Relaxed structures from a DFT study of the reaction Si-O + H2O → Si-OH + H-O of one molecule with one Si-O bond in densified amorphous SiO2

They can include metastable forms, forms that only their symmetry keeps from distorting, and reference structures, such as a clean host or a free molecule. Many lattices were held, and may come from another functional. Learned potentials proposed many of the starting structures, and made any amorphous part.

A cell of the film with the gas or its products, at a minimum along the reaction's path (2 H, 81 O and 40 Si atoms), relaxed in r2SCAN+rVV10:
123
Lattice="11.6234 0.0906 0.259 0.0904 11.5433 0.0613 0.2577 0.0602 11.6599" pbc="T T T"
Si 0.638 8.544 0.171
O 5.375 3.972 0.525
O 4.145 7.002 0.721
O 9.73 5.776 0.939
O 8.379 1.248 1.073
O 1.023 3.422 1.126
Si 3.514 0.54 1.241
O 6.901 8.991 1.212
O 4.778 1.562 1.483
O 0.503 7.631 1.487
Si 4.843 3.174 1.82
O 2.228 1.202 1.964
O 3.968 10.679 1.97
O 9.654 3.32 2.151
Si 1.903 2.756 2.312
O 3.336 3.547 2.303
Si 9.368 4.924 2.275
Si 9.13 1.802 2.403
Si 4.19 6.955 2.354
O 7.8 5.2 2.526
O 9.127 9.696 2.461
Si 7.498 9.528 2.625
O 10.272 0.641 2.671
O 2.67 6.538 2.769
Si 1.394 7.546 2.841
O 5.845 3.526 3.027
O 5.335 6.013 2.969
O 4.449 8.421 3.027
O 1.952 9.063 2.956
Si 3.43 9.676 3.093
O 6.915 10.953 3.139
H 5.357 1.039 3.232
Si 6.49 4.962 3.419
Si 9.916 10.756 3.429
O 10.223 5.503 3.509
O 8.098 1.795 3.646
O 1.145 2.78 3.73
O 7.065 8.451 3.771
O 5.753 1.215 4.104
O 0.51 7.023 4.062
O 11.18 10.053 4.133
Si 7.396 0.438 4.316
O 3.342 10.569 4.427
O 8.898 11.105 4.62
Si 10.791 6.353 4.75
O 0.731 0.397 4.909
H 5.114 1.224 4.861
O 6.972 5.02 4.96
Si 0.801 1.99 5.11
Si 6.439 8.638 5.244
O 9.748 7.478 5.269
O 5.463 9.894 5.547
Si 11.772 10.593 5.538
O 5.637 7.307 5.704
O 1.121 9.333 5.806
Si 4.118 10.725 5.818
O 7.03 0.405 5.929
O 4.207 0.777 6.007
O 11.064 2.678 5.987
O 11.096 5.337 5.972
O 1.973 2.252 6.183
O 7.686 8.845 6.244
O 3.181 7.827 6.327
Si 7.622 4.963 6.447
O 4.322 3.275 6.51
O 8.882 3.95 6.502
Si 8.856 7.789 6.584
Si 10.49 4.014 6.692
O 10.72 10.816 6.731
Si 3.416 1.967 6.793
Si 4.589 7.304 6.94
Si 2.218 8.979 6.905
O 8.178 6.385 7.023
O 3.195 10.273 7.065
O 6.465 4.476 7.447
O 4.244 5.81 7.381
Si 7.108 0.141 7.501
Si 4.873 4.358 7.582
O 9.693 8.553 7.737
Si 9.929 10.158 7.968
O 6.838 1.64 8.101
O 5.184 8.221 8.139
O 8.57 11.018 8.118
O 6.006 10.732 8.166
O 10.933 4.077 8.252
O 1.603 8.526 8.313
O 3.293 1.561 8.358
O 0.915 5.988 8.62
O 4.328 3.824 9.007
Si 5.47 9.511 9.095
Si 1.603 7.268 9.329
O 10.823 10.242 9.299
Si 11.396 5.057 9.455
Si 3.881 2.389 9.626
Si 6.748 2.079 9.651
O 4.043 9.94 9.743
O 6.956 3.65 9.929
O 3.131 7.103 9.869
O 10.074 5.819 10.011
O 1.463 11.056 10.009
O 5.245 1.71 10.19
O 6.573 9.132 10.245
O 7.936 1.285 10.334
O 0.524 4.135 10.375
O 5.319 5.796 10.368
O 0.658 7.595 10.59
Si 11.497 10.896 10.602
O 2.747 2.687 10.733
Si 2.856 10.495 10.679
O 10.495 0.642 10.941
Si 6.422 4.764 10.962
Si 3.916 6.279 11.031
O 8.818 7.895 11.138
Si 8.911 0.537 11.346
Si 1.817 3.897 11.309
Si 9.17 6.309 11.269
O 8.59 10.521 11.322
O 3.416 0.217 11.386
O 7.733 5.577 11.368
Si 7.771 9.129 11.361
O 2.817 5.161 11.453
O 2.381 9.294 11.688
O 11.455 9.9 11.904

A cell of the film after the reaction (2 H, 81 O and 40 Si atoms), relaxed in r2SCAN+rVV10:
123
Lattice="11.6234 0.0906 0.259 0.0904 11.5433 0.0613 0.2577 0.0602 11.6599" pbc="T T T"
Si 0.635 8.491 0.158
O 4.08 7.054 0.812
O 4.665 1.5 0.996
O 5.767 3.644 0.955
O 9.758 5.807 1.007
O 8.317 1.241 1.053
Si 3.41 0.438 1.225
O 1.053 3.306 1.163
O 6.86 9.105 1.249
O 0.515 7.588 1.482
O 3.935 10.578 1.891
O 2.227 1.131 2.053
O 9.57 3.325 2.151
Si 4.987 2.861 2.272
O 3.43 3.459 2.3
Si 9.36 4.941 2.324
Si 9.05 1.818 2.383
Si 1.988 2.716 2.354
Si 4.181 6.967 2.442
O 9.095 9.772 2.537
O 7.81 5.251 2.603
O 10.211 0.69 2.695
Si 7.461 9.588 2.675
O 2.667 6.52 2.865
Si 1.387 7.526 2.854
O 1.93 9.049 2.932
O 5.388 6.099 3.015
O 4.429 8.428 3.125
Si 3.401 9.669 3.095
O 4.888 1.476 3.238
O 6.882 10.993 3.301
O 5.834 3.651 3.455
Si 9.966 10.791 3.469
O 7.984 1.779 3.627
Si 6.526 5.079 3.557
O 10.265 5.429 3.561
O 1.181 2.817 3.745
O 7.051 8.473 3.775
O 0.47 7.063 4.073
H 4.902 1.698 4.181
O 11.252 10.132 4.157
Si 7.539 0.393 4.368
O 3.292 10.573 4.409
O 9.006 11.135 4.732
Si 10.788 6.345 4.776
O 0.83 0.455 4.952
Si 0.861 2.056 5.136
O 7.113 5.261 5.058
O 9.69 7.444 5.242
Si 6.412 8.664 5.243
Si 0.228 10.573 5.316
O 5.453 9.928 5.535
O 5.633 7.334 5.713
O 6.901 0.535 5.841
Si 4.114 10.792 5.762
O 4.227 0.829 5.911
O 1.116 9.353 5.88
O 11.111 2.719 6.019
O 11.131 5.383 6.034
O 2.037 2.379 6.184
O 7.672 8.867 6.232
O 3.192 7.841 6.323
O 4.428 3.319 6.486
Si 7.699 5.056 6.545
O 8.927 4.002 6.559
Si 8.86 7.831 6.578
Si 3.495 2.018 6.718
Si 10.537 4.047 6.742
O 10.8 10.954 6.754
Si 4.595 7.33 6.947
Si 2.261 9.002 6.935
O 3.224 10.311 7.039
O 8.252 6.456 7.175
Si 7.046 0.208 7.434
O 4.286 5.835 7.401
O 6.535 4.528 7.52
Si 4.941 4.392 7.58
O 9.739 8.659 7.643
Si 9.922 10.256 7.903
O 8.548 11.108 7.94
O 6.798 1.694 8.078
O 5.19 8.252 8.147
O 6 10.775 8.147
O 3.346 1.589 8.286
O 10.952 4.089 8.308
O 1.732 8.487 8.367
O 0.979 5.937 8.662
O 4.382 3.845 8.99
Si 5.463 9.552 9.088
O 10.703 10.29 9.3
Si 1.703 7.205 9.363
Si 11.412 5.065 9.517
Si 3.855 2.432 9.56
Si 6.75 2.05 9.65
O 4.035 9.98 9.727
O 3.224 6.989 9.933
O 1.396 10.983 9.931
O 6.975 3.56 10.104
O 10.092 5.845 10.067
O 5.207 1.695 10.171
O 7.872 1.129 10.292
O 6.56 9.192 10.256
O 0.483 4.124 10.456
O 0.701 7.533 10.584
Si 2.788 10.459 10.627
Si 11.448 10.863 10.598
O 2.74 2.734 10.669
O 5.278 5.48 10.784
O 10.485 0.627 10.989
Si 3.897 6.195 11.199
O 8.724 7.849 11.205
Si 8.894 0.498 11.349
Si 6.492 4.543 11.312
Si 9.165 6.28 11.334
O 3.223 0.201 11.371
Si 1.79 3.87 11.367
Si 7.74 9.132 11.394
O 8.641 10.47 11.354
O 7.783 5.473 11.481
O 2.71 5.174 11.603
O 2.361 9.252 11.64
H 5.129 1.699 11.684
O 11.432 9.835 11.879

A cell of the film with the gas or its products, at a minimum along the reaction's path (2 H, 81 O and 40 Si atoms), relaxed in r2SCAN+rVV10:
123
Lattice="11.6234 0.0906 0.259 0.0904 11.5433 0.0613 0.2577 0.0602 11.6599" pbc="T T T"
Si 0.677 8.524 0.199
O 11.222 9.811 0.304
O 5.507 3.877 0.734
O 4.219 6.845 0.836
O 8.326 1.224 1.15
O 1.138 3.19 1.139
O 9.691 5.909 1.105
O 6.867 9.031 1.323
Si 3.616 0.409 1.356
O 4.865 1.437 1.528
O 0.538 7.57 1.485
O 9.444 3.338 1.949
Si 4.936 3.002 1.975
O 4.069 10.494 1.967
O 2.351 1.039 2.165
Si 9.279 4.914 2.314
Si 1.992 2.606 2.386
O 3.412 3.407 2.409
Si 9.109 1.806 2.5
Si 4.203 6.788 2.468
O 10.222 0.544 2.566
O 9.114 9.634 2.603
O 7.729 5.191 2.655
O 2.659 6.402 2.806
Si 1.421 7.452 2.84
Si 7.486 9.464 2.755
O 2.015 8.949 2.971
O 4.486 8.253 3.125
Si 3.503 9.538 3.119
O 5.877 3.339 3.247
O 5.267 5.819 3.178
Si 10.023 10.708 3.436
O 6.876 10.842 3.422
O 7.886 1.645 3.626
Si 6.474 4.816 3.586
O 10.192 5.304 3.612
O 1.103 2.719 3.744
O 7.096 8.313 3.835
H 10.786 3.073 3.95
O 0.5 6.927 4.027
O 10.069 2.439 4.133
O 11.33 10.083 4.139
Si 7.591 0.27 4.424
O 3.417 10.451 4.431
O 9.105 11.087 4.722
H 9.471 2.813 4.807
Si 10.812 6.257 4.772
O 0.885 0.376 5.052
O 7.051 4.871 5.099
Si 0.996 1.971 5.207
O 9.8 7.419 5.264
Si 6.504 8.523 5.321
Si 0.279 10.473 5.325
O 5.533 9.768 5.612
O 5.755 7.188 5.834
O 1.213 9.264 5.846
Si 4.231 10.693 5.787
O 7.027 0.396 5.923
O 4.422 0.72 5.875
O 2.333 2.33 5.996
O 11.183 5.303 6.032
O 11.401 2.687 6.323
O 7.774 8.765 6.287
O 3.285 7.759 6.387
O 4.656 3.243 6.522
O 9.045 3.841 6.505
Si 7.769 4.878 6.552
Si 8.967 7.733 6.617
Si 3.723 1.932 6.668
O 10.839 10.778 6.771
Si 10.648 4.01 6.851
Si 2.341 8.948 6.934
Si 4.675 7.242 7.042
O 3.297 10.259 7.046
O 8.378 6.295 7.078
Si 7.138 0.109 7.519
O 4.369 5.744 7.494
O 6.66 4.477 7.638
Si 5.057 4.312 7.666
O 9.808 8.524 7.747
Si 10.005 10.136 7.985
O 8.625 10.977 8.044
O 6.894 1.602 8.136
O 3.457 1.507 8.221
O 5.225 8.193 8.24
O 6.054 10.7 8.194
O 10.911 4.153 8.424
O 1.764 8.491 8.366
O 0.997 5.959 8.711
O 4.438 3.74 9.039
Si 5.479 9.521 9.158
Si 1.711 7.244 9.392
O 10.832 10.25 9.355
Si 3.924 2.294 9.56
Si 11.447 5.106 9.614
Si 6.767 1.96 9.717
O 4.046 9.976 9.77
O 3.206 7.011 10.002
O 7.007 3.504 10.088
O 1.472 11.054 10.082
O 5.247 1.585 10.194
O 10.151 5.898 10.168
O 6.552 9.196 10.35
O 7.93 1.103 10.361
O 0.541 4.149 10.521
O 5.388 5.644 10.494
O 2.707 2.582 10.577
O 0.71 7.609 10.596
Si 2.87 10.496 10.746
Si 11.505 10.889 10.673
O 10.503 0.624 11.034
Si 6.494 4.63 11.115
Si 3.985 6.14 11.137
O 8.724 7.874 11.218
Si 1.879 3.761 11.334
Si 9.167 6.327 11.381
O 3.415 0.189 11.5
Si 8.92 0.499 11.458
O 2.91 4.992 11.533
O 7.809 5.467 11.456
Si 7.742 9.145 11.468
O 8.661 10.463 11.46
O 2.417 9.267 11.728

A cell of the film with the gas or its products, at a minimum along the reaction's path (2 H, 81 O and 40 Si atoms), relaxed in r2SCAN+rVV10:
123
Lattice="11.6234 0.0906 0.259 0.0904 11.5433 0.0613 0.2577 0.0602 11.6599" pbc="T T T"
O 2.205 9.279 0.11
Si 0.74 8.554 0.22
O 5.82 3.7 0.646
O 4.189 6.833 0.785
O 8.388 1.157 1.099
O 1.128 3.256 1.081
Si 3.712 0.322 1.221
O 6.702 9.426 1.233
O 9.702 5.876 1.296
O 5 1.289 1.462
O 0.531 7.6 1.506
Si 5.087 2.876 1.822
O 2.406 1.026 1.866
O 3.999 10.403 1.897
O 3.557 3.388 1.986
Si 2.15 2.6 2.147
O 9.7 3.24 2.114
Si 9.173 1.738 2.389
Si 9.33 4.803 2.445
Si 4.173 6.721 2.41
O 9.007 9.827 2.466
O 7.745 4.95 2.642
O 10.32 0.588 2.668
Si 7.375 9.747 2.663
O 2.632 6.32 2.759
Si 1.377 7.352 2.878
O 5.274 5.731 3.035
O 4.45 8.179 3.075
O 1.98 8.847 3.084
Si 3.469 9.465 3.084
O 5.849 3.218 3.215
Si 9.983 10.708 3.425
O 6.851 11.132 3.379
Si 6.432 4.711 3.536
O 1.604 2.667 3.643
O 8.155 1.783 3.677
O 7.005 8.563 3.7
O 10.145 5.136 3.796
O 0.481 6.715 4.048
O 11.199 9.904 4.096
Si 7.643 0.426 4.427
O 3.463 10.435 4.352
H 10.824 3.141 4.496
O 9.068 11.087 4.711
O 0.918 0.183 4.771
Si 0.941 1.799 4.831
O 10.991 2.329 5
Si 10.875 5.999 4.959
O 6.913 4.916 5.054
Si 6.506 8.656 5.229
Si 0.247 10.357 5.224
O 9.902 7.146 5.551
O 5.565 9.913 5.622
O 5.751 7.298 5.671
Si 4.2 10.78 5.723
O 4.218 0.839 5.789
O 1.162 9.176 5.807
O 7.011 0.525 5.892
O 1.848 2.125 6.133
O 11.256 4.891 6.097
O 7.849 8.788 6.112
O 3.323 7.879 6.235
O 4.162 3.354 6.418
Si 7.554 4.922 6.544
Si 3.376 1.948 6.63
O 8.851 3.968 6.575
Si 8.879 7.681 6.68
O 10.839 10.751 6.693
H 10.489 1.734 6.946
Si 4.69 7.324 6.892
Si 2.345 8.985 6.864
O 3.239 10.337 6.965
Si 10.376 3.945 7.144
O 8.03 6.375 7.143
O 4.271 5.859 7.349
Si 7.144 0.171 7.479
Si 4.775 4.359 7.53
O 6.378 4.377 7.486
O 10.771 2.426 7.556
O 9.679 8.543 7.801
Si 9.994 10.147 7.937
O 8.649 11.054 7.973
O 6.918 1.656 8.08
O 5.295 8.23 8.094
O 3.367 1.527 8.206
O 6.075 10.755 8.176
O 1.841 8.503 8.31
O 10.512 4.666 8.567
O 1.038 6.016 8.722
O 4.202 3.863 8.951
Si 5.496 9.518 9.07
O 10.879 10.272 9.275
Si 1.832 7.274 9.356
Si 3.847 2.376 9.5
Si 6.779 2.08 9.627
Si 11.403 5.34 9.701
O 4.029 9.879 9.656
O 7.108 3.624 9.891
O 3.347 7.029 9.899
O 5.243 1.793 10.102
O 1.516 11.047 10.054
O 6.558 9.159 10.265
O 7.896 1.219 10.362
O 10.319 6.282 10.44
O 0.478 4.2 10.47
O 5.448 5.59 10.529
O 2.649 2.58 10.562
O 0.904 7.644 10.608
Si 11.544 10.882 10.613
Si 2.925 10.473 10.675
O 10.527 0.622 10.963
Si 6.634 4.626 11.053
Si 4.022 6.124 11.072
O 3.632 0.132 11.328
Si 8.937 0.508 11.332
Si 1.83 3.807 11.257
O 8.67 10.486 11.252
O 2.873 5.035 11.403
O 7.939 5.454 11.43
Si 7.677 9.235 11.449
Si 9.209 6.422 11.588
O 8.611 7.921 11.553
O 11.504 9.862 11.906

A cell of the film after the reaction (2 H, 81 O and 40 Si atoms), relaxed in r2SCAN+rVV10:
123
Lattice="11.6234 0.0906 0.259 0.0904 11.5433 0.0613 0.2577 0.0602 11.6599" pbc="T T T"
Si 0.729 8.566 0.203
O 5.643 3.772 0.657
O 4.183 6.801 0.75
O 1.082 3.223 0.995
O 8.468 1.196 1.113
Si 3.654 0.333 1.206
O 6.708 9.455 1.227
O 9.666 5.872 1.288
O 4.92 1.327 1.44
O 0.535 7.595 1.476
Si 4.969 2.904 1.846
O 2.333 1.001 1.858
O 3.987 10.415 1.869
Si 2.014 2.565 2.142
O 3.432 3.362 2.102
O 9.758 3.277 2.158
Si 9.232 1.777 2.425
Si 4.18 6.708 2.377
Si 9.313 4.822 2.468
O 9.009 9.865 2.459
O 7.712 4.878 2.594
O 10.363 0.607 2.705
O 2.64 6.318 2.728
Si 7.379 9.772 2.657
Si 1.387 7.348 2.845
O 5.273 5.726 3.025
O 4.467 8.175 3.016
O 1.991 8.846 3.046
Si 3.483 9.455 3.049
O 5.788 3.205 3.214
Si 9.997 10.718 3.427
O 6.858 11.156 3.38
Si 6.417 4.682 3.518
O 1.299 2.598 3.566
O 8.172 1.806 3.682
O 7.018 8.579 3.685
O 10.016 5.302 3.824
O 0.501 6.707 4.011
O 11.19 9.861 4.074
O 3.504 10.396 4.335
Si 7.653 0.449 4.423
O 9.087 11.117 4.715
O 0.902 0.113 4.799
Si 0.837 1.734 4.848
O 6.927 4.872 5.031
Si 10.904 6.011 4.96
O 10.875 2.233 5.174
Si 6.549 8.648 5.223
Si 0.252 10.265 5.214
O 5.617 9.913 5.622
H 10.348 1.631 5.72
O 10.049 7.173 5.694
O 5.779 7.3 5.662
Si 4.237 10.761 5.702
O 4.242 0.821 5.751
O 1.222 9.111 5.754
O 7.034 0.556 5.895
O 1.879 2.13 6.028
O 11.335 4.858 6.034
O 7.906 8.745 6.086
O 3.353 7.822 6.286
O 4.191 3.343 6.38
O 8.915 3.9 6.524
Si 7.605 4.846 6.505
Si 3.388 1.942 6.564
Si 8.904 7.641 6.722
O 10.828 10.578 6.679
Si 2.377 8.961 6.848
Si 4.749 7.305 6.909
O 3.273 10.311 6.938
Si 10.449 3.939 7.071
O 8.052 6.31 7.095
O 4.389 5.829 7.367
Si 7.166 0.181 7.478
Si 4.844 4.311 7.505
O 6.448 4.275 7.459
O 10.927 2.445 7.571
O 9.587 8.498 7.922
Si 9.972 10.091 7.959
O 8.664 11.051 7.967
O 3.344 1.515 8.141
O 6.963 1.655 8.107
O 5.344 8.23 8.104
O 6.084 10.77 8.159
O 1.823 8.54 8.297
H 11.06 2.401 8.528
O 10.479 4.717 8.489
O 0.988 6.06 8.689
O 4.249 3.813 8.916
Si 5.519 9.535 9.062
Si 1.786 7.307 9.335
O 10.872 10.257 9.281
Si 3.841 2.337 9.447
O 4.046 9.888 9.641
Si 6.761 2.05 9.654
Si 11.364 5.359 9.653
O 3.295 7.038 9.884
O 7.063 3.592 9.959
O 1.511 11.043 10.019
O 5.216 1.724 10.066
O 6.584 9.21 10.262
O 7.866 1.193 10.412
O 0.468 4.171 10.362
O 10.267 6.24 10.435
O 2.627 2.563 10.487
O 5.413 5.603 10.459
O 0.842 7.681 10.575
Si 2.921 10.467 10.646
Si 11.544 10.885 10.602
O 10.537 0.653 10.909
Si 3.991 6.118 11.031
Si 6.56 4.638 11.068
Si 1.809 3.785 11.188
O 3.585 0.142 11.312
O 8.722 10.49 11.287
Si 8.959 0.521 11.354
O 2.852 5.011 11.357
O 7.865 5.468 11.449
O 8.602 7.923 11.545
Si 7.696 9.256 11.451
Si 9.163 6.408 11.589
O 2.463 9.323 11.729
O 11.514 9.904 11.923

A cell of the film with the gas or its products, at a minimum along the reaction's path (2 H, 81 O and 40 Si atoms), relaxed in r2SCAN+rVV10:
123
Lattice="11.6234 0.0906 0.259 0.0904 11.5433 0.0613 0.2577 0.0602 11.6599" pbc="T T T"
Si 0.697 8.597 0.166
O 5.544 3.957 0.593
O 4.204 7.041 0.732
O 9.815 5.741 0.937
O 8.362 1.242 1.095
O 1.149 3.389 1.124
Si 3.652 0.536 1.271
O 6.88 9.083 1.253
O 4.912 1.554 1.459
O 0.548 7.669 1.467
Si 4.986 3.132 1.877
O 4.084 10.635 1.931
O 2.369 1.186 2.02
Si 2.033 2.747 2.324
O 9.611 3.308 2.252
O 3.469 3.531 2.327
Si 9.385 4.942 2.284
Si 9.109 1.785 2.425
O 7.805 5.224 2.41
Si 4.224 6.957 2.361
O 9.104 9.735 2.471
O 10.26 0.638 2.684
O 2.699 6.54 2.749
Si 7.477 9.546 2.682
Si 1.442 7.569 2.821
O 2.033 9.074 2.937
O 5.344 5.979 2.951
O 5.969 3.498 3.121
O 4.506 8.403 3.065
Si 3.512 9.684 3.084
O 6.907 10.966 3.328
Si 6.557 5.01 3.405
Si 10.033 10.703 3.394
O 10.204 5.525 3.538
O 8.07 1.688 3.72
O 1.211 2.799 3.705
O 7.096 8.44 3.801
O 0.535 7.049 4.02
O 11.312 10.023 4.065
Si 7.645 0.254 4.415
O 3.428 10.614 4.389
O 9.105 10.995 4.694
Si 10.828 6.388 4.754
O 0.696 0.426 4.854
O 7.177 5.291 4.863
H 7.435 2.73 5.029
Si 0.876 2.009 5.086
Si 0.221 10.498 5.245
O 9.82 7.535 5.289
Si 6.474 8.603 5.289
O 5.524 9.884 5.565
O 6.937 3.105 5.78
O 5.671 7.283 5.751
O 1.227 9.373 5.779
Si 4.229 10.822 5.762
O 7.071 0.379 5.908
O 4.411 0.854 5.913
O 11.182 2.74 6.013
O 11.199 5.388 5.969
O 2.096 2.184 6.106
O 3.263 7.919 6.298
O 7.733 8.826 6.271
Si 7.631 4.861 6.395
H 6.956 2.468 6.52
O 4.332 3.393 6.524
O 9.019 4.004 6.612
Si 8.892 7.736 6.61
Si 3.559 1.989 6.702
Si 10.616 4.081 6.732
O 10.795 10.743 6.713
Si 2.328 9.079 6.891
O 8.248 6.327 6.991
Si 4.61 7.332 6.97
O 3.283 10.39 7.016
O 4.149 5.882 7.45
O 6.439 4.711 7.508
Si 4.862 4.461 7.617
Si 7.256 11.631 7.574
O 9.722 8.521 7.776
Si 10.004 10.116 7.963
O 6.926 1.625 8.062
O 8.649 11.007 8.071
O 5.217 8.241 8.171
O 6.071 10.729 8.201
O 3.405 1.578 8.273
O 11.094 4.136 8.28
O 1.744 8.609 8.314
O 1.029 6.061 8.625
O 4.367 3.862 9.034
Si 5.498 9.518 9.132
Si 1.711 7.345 9.326
O 10.874 10.273 9.306
Si 11.513 5.137 9.476
Si 6.782 2.072 9.633
Si 3.918 2.399 9.569
O 4.077 9.99 9.75
O 7 3.633 9.909
O 3.213 7.143 9.919
O 10.19 5.913 10.015
O 1.502 11.117 10.042
O 5.28 1.697 10.128
O 7.95 1.252 10.323
O 6.598 9.14 10.286
O 0.606 4.223 10.419
O 5.402 5.789 10.419
O 0.729 7.686 10.558
Si 11.538 10.935 10.615
O 2.766 2.673 10.662
Si 2.905 10.557 10.705
O 10.508 0.664 10.965
Si 6.508 4.743 10.978
Si 3.997 6.288 11.056
O 8.833 7.898 11.241
Si 1.909 3.898 11.308
O 7.848 5.538 11.307
Si 9.253 6.317 11.277
O 8.631 10.517 11.345
O 3.489 0.257 11.413
Si 8.926 0.536 11.358
Si 7.788 9.139 11.408
O 2.931 5.141 11.472
O 2.431 9.354 11.707
O 11.496 9.947 11.926

A cell of the film with the gas or its products, at a minimum along the reaction's path (2 H, 81 O and 40 Si atoms), relaxed in r2SCAN+rVV10:
123
Lattice="11.6234 0.0906 0.259 0.0904 11.5433 0.0613 0.2577 0.0602 11.6599" pbc="T T T"
Si 0.634 8.587 0.237
O 5.426 3.877 0.503
O 4.12 7.204 0.605
O 9.737 5.771 0.962
O 8.377 1.187 1.121
O 1.147 3.377 1.116
O 6.868 9.149 1.227
Si 3.544 0.476 1.256
O 4.82 1.472 1.411
O 0.437 7.684 1.557
Si 4.896 3.05 1.795
O 3.958 10.566 1.904
O 2.278 1.128 2.032
O 9.613 3.314 2.177
Si 4.149 6.97 2.213
Si 1.964 2.693 2.335
O 3.413 3.45 2.342
Si 9.379 4.937 2.308
Si 9.131 1.797 2.413
O 9.082 9.803 2.475
O 7.822 5.209 2.628
O 5.285 5.917 2.598
O 2.65 6.49 2.625
O 10.289 0.668 2.722
Si 7.453 9.641 2.652
Si 1.378 7.474 2.873
O 5.925 3.417 2.99
O 4.451 8.348 3.031
O 1.969 8.978 3.032
Si 3.44 9.615 3.084
Si 6.379 4.958 3.28
O 6.903 11.068 3.305
Si 10.01 10.741 3.426
O 10.29 5.477 3.51
O 8.1 1.782 3.716
O 1.112 2.745 3.703
O 7.041 8.524 3.749
O 0.594 6.845 4.124
O 11.257 9.997 4.095
Si 7.623 0.365 4.411
O 3.395 10.547 4.384
O 9.068 11.07 4.709
H 8.278 3.234 4.832
Si 10.82 6.246 4.822
O 0.69 0.366 4.894
O 6.437 5.236 4.856
Si 0.798 1.961 5.096
Si 6.445 8.697 5.24
O 9.866 7.493 5.257
Si 0.2 10.44 5.271
O 8.558 3.968 5.415
O 5.561 10.008 5.539
O 5.574 7.437 5.701
Si 4.192 10.827 5.74
O 1.223 9.323 5.796
O 7.029 0.52 5.89
O 4.301 0.863 5.859
O 11.085 2.633 6.044
O 2.007 2.213 6.112
Si 7.454 4.967 6.088
O 10.899 5.247 6.094
O 7.737 8.817 6.194
O 4.282 3.372 6.424
Si 8.878 7.719 6.518
O 3.159 7.79 6.503
Si 3.479 1.995 6.671
O 8.168 6.272 6.748
O 10.766 10.658 6.731
Si 10.625 3.884 6.977
Si 4.629 7.354 7.004
Si 2.291 9.061 6.952
O 3.297 10.336 7.005
O 6.558 4.328 7.268
H 8.541 3.026 7.426
O 4.45 5.845 7.447
Si 7.127 0.156 7.482
Si 4.964 4.345 7.513
O 9.253 3.563 7.793
O 9.638 8.451 7.76
Si 9.925 10.059 7.961
O 8.583 10.973 8.009
O 6.969 1.663 8.082
O 3.366 1.588 8.246
O 5.248 8.29 8.171
O 6.014 10.805 8.178
O 11.536 4.087 8.308
O 1.661 8.736 8.4
O 0.947 6.198 8.599
O 4.454 3.814 8.949
Si 5.474 9.585 9.121
Si 1.656 7.42 9.348
O 10.768 10.205 9.323
Si 3.923 2.395 9.535
Si 11.569 5.167 9.496
Si 6.77 2.073 9.641
O 3.185 7.134 9.822
O 4.034 9.987 9.757
O 6.971 3.642 9.888
O 10.147 5.819 10.004
O 1.432 11.066 10.014
O 5.261 1.665 10.108
O 6.579 9.207 10.267
O 7.908 1.258 10.382
O 5.401 5.815 10.401
O 0.656 4.378 10.507
O 2.787 2.735 10.626
O 0.724 7.648 10.643
Si 11.473 10.89 10.604
Si 2.833 10.53 10.694
O 10.491 0.655 10.939
Si 6.457 4.721 10.965
Si 3.983 6.337 10.987
O 8.757 7.854 11.188
Si 1.952 3.943 11.334
Si 9.202 6.272 11.262
O 8.656 10.496 11.311
O 3.38 0.256 11.391
Si 8.917 0.522 11.359
O 7.799 5.481 11.383
Si 7.772 9.146 11.38
O 2.989 5.172 11.506
O 2.364 9.354 11.737
O 11.433 9.926 11.935
